Relaxed structures: Cu2CoI4

Biaxial strain was applied to Cu2CoI4 in the (001) plane. Positive strain is tensile. Indices refer to the conventional cell of the ordered crystal (Fmm2). The atoms and the rest of the lattice relaxed, so that the only stress is the imposed one.

Cu2CoI4 (Fmm2), spin-polarized, relaxed in PBEsol (VASP):
{"group": "Fmm2", "cell": {"a": 8.372, "b": 8.385, "c": 11.544}, "sites": [["Co", "4a", 0, 0, 0.9996], ["Cu", "8b", 0.25, 0.25, 0.2501], ["I", "8c", 0, 0.2485, 0.3783], ["I", "8d", 0.249, 0, 0.6218]]}

Cu2CoI4 (Fmm2), +0.75% biaxial strain in the (001) plane, spin-polarized, relaxed in r2SCAN (VASP):
{"group": "Fmm2", "cell": {"a": 8.62, "b": 8.623, "c": 11.682}, "sites": [["Co", "4a", 0, 0, 0.9995], ["Cu", "8b", 0.25, 0.25, 0.2503], ["I", "8c", 0, 0.2493, 0.876], ["I", "8d", 0.2488, 0, 0.1239]]}

Cu2CoI4 (Fmm2), +0.75% biaxial strain in the (001) plane, spin-polarized, relaxed in PBEsol (VASP):
{"group": "Fmm2", "cell": {"a": 8.435, "b": 8.448, "c": 11.448}, "sites": [["Co", "4a", 0, 0, 0.9996], ["Cu", "8b", 0.25, 0.25, 0.2501], ["I", "8c", 0, 0.2495, 0.3781], ["I", "8d", 0.2499, 0, 0.122]]}

Cu2CoI4 (Fmm2), +1.5% biaxial strain in the (001) plane, spin-polarized, relaxed in r2SCAN (VASP):
{"group": "Fmm2", "cell": {"a": 8.684, "b": 8.688, "c": 11.58}, "sites": [["Co", "4a", 0, 0, 0.9995], ["Cu", "8b", 0.25, 0.25, 0.2503], ["I", "8c", 0, 0.2484, 0.8758], ["I", "8d", 0.2479, 0, 0.1241]]}

Cu2CoI4 (Fmm2), +1.5% biaxial strain in the (001) plane, spin-polarized, relaxed in PBEsol (VASP):
{"group": "Fmm2", "cell": {"a": 8.497, "b": 8.511, "c": 11.351}, "sites": [["Co", "4a", 0, 0, 0.9996], ["Cu", "8b", 0.25, 0.25, 0.2501], ["I", "8c", 0, 0.2494, 0.8778], ["I", "8d", 0.2489, 0, 0.1223]]}

Cu2CoI4 (Fmm2), +2.25% biaxial strain in the (001) plane, spin-polarized, relaxed in r2SCAN (VASP):
{"group": "Fmm2", "cell": {"a": 8.748, "b": 8.752, "c": 11.481}, "sites": [["Co", "4a", 0, 0, 0.9996], ["Cu", "8b", 0.25, 0.25, 0.2503], ["I", "8c", 0, 0.2473, 0.8756], ["I", "8d", 0.2469, 0, 0.1243]]}

Cu2CoI4 (Fmm2), +2.25% biaxial strain in the (001) plane, spin-polarized, relaxed in PBEsol (VASP):
{"group": "Fmm2", "cell": {"a": 8.56, "b": 8.574, "c": 11.253}, "sites": [["Co", "4a", 0, 0, 0.9995], ["Cu", "8b", 0.25, 0.25, 0.2501], ["I", "8c", 0, 0.2483, 0.8776], ["I", "8d", 0.2478, 0, 0.1225]]}

Cu2CoI4 (Fmm2), +2.25% biaxial strain in the (001) plane, other dimensions held, spin-polarized, relaxed in r2SCAN (VASP):
{"group": "Fmm2", "cell": {"a": 8.748, "b": 8.752, "c": 11.785}, "sites": [["Co", "4a", 0, 0, 0.9997], ["Cu", "8b", 0.25, 0.25, 0.2501], ["I", "8c", 0, 0.2446, 0.8742], ["I", "8d", 0.2442, 0, 0.1259]]}

Cu2CoI4 (Fmm2), +2.25% biaxial strain in the (001) plane, other dimensions held, spin-polarized, relaxed in PBEsol (VASP):
{"group": "Fmm2", "cell": {"a": 8.56, "b": 8.574, "c": 11.544}, "sites": [["Co", "4a", 0, 0, 0.9996], ["Cu", "8b", 0.25, 0.25, 0.2501], ["I", "8c", 0, 0.2454, 0.8759], ["I", "8d", 0.2448, 0, 0.1242]]}
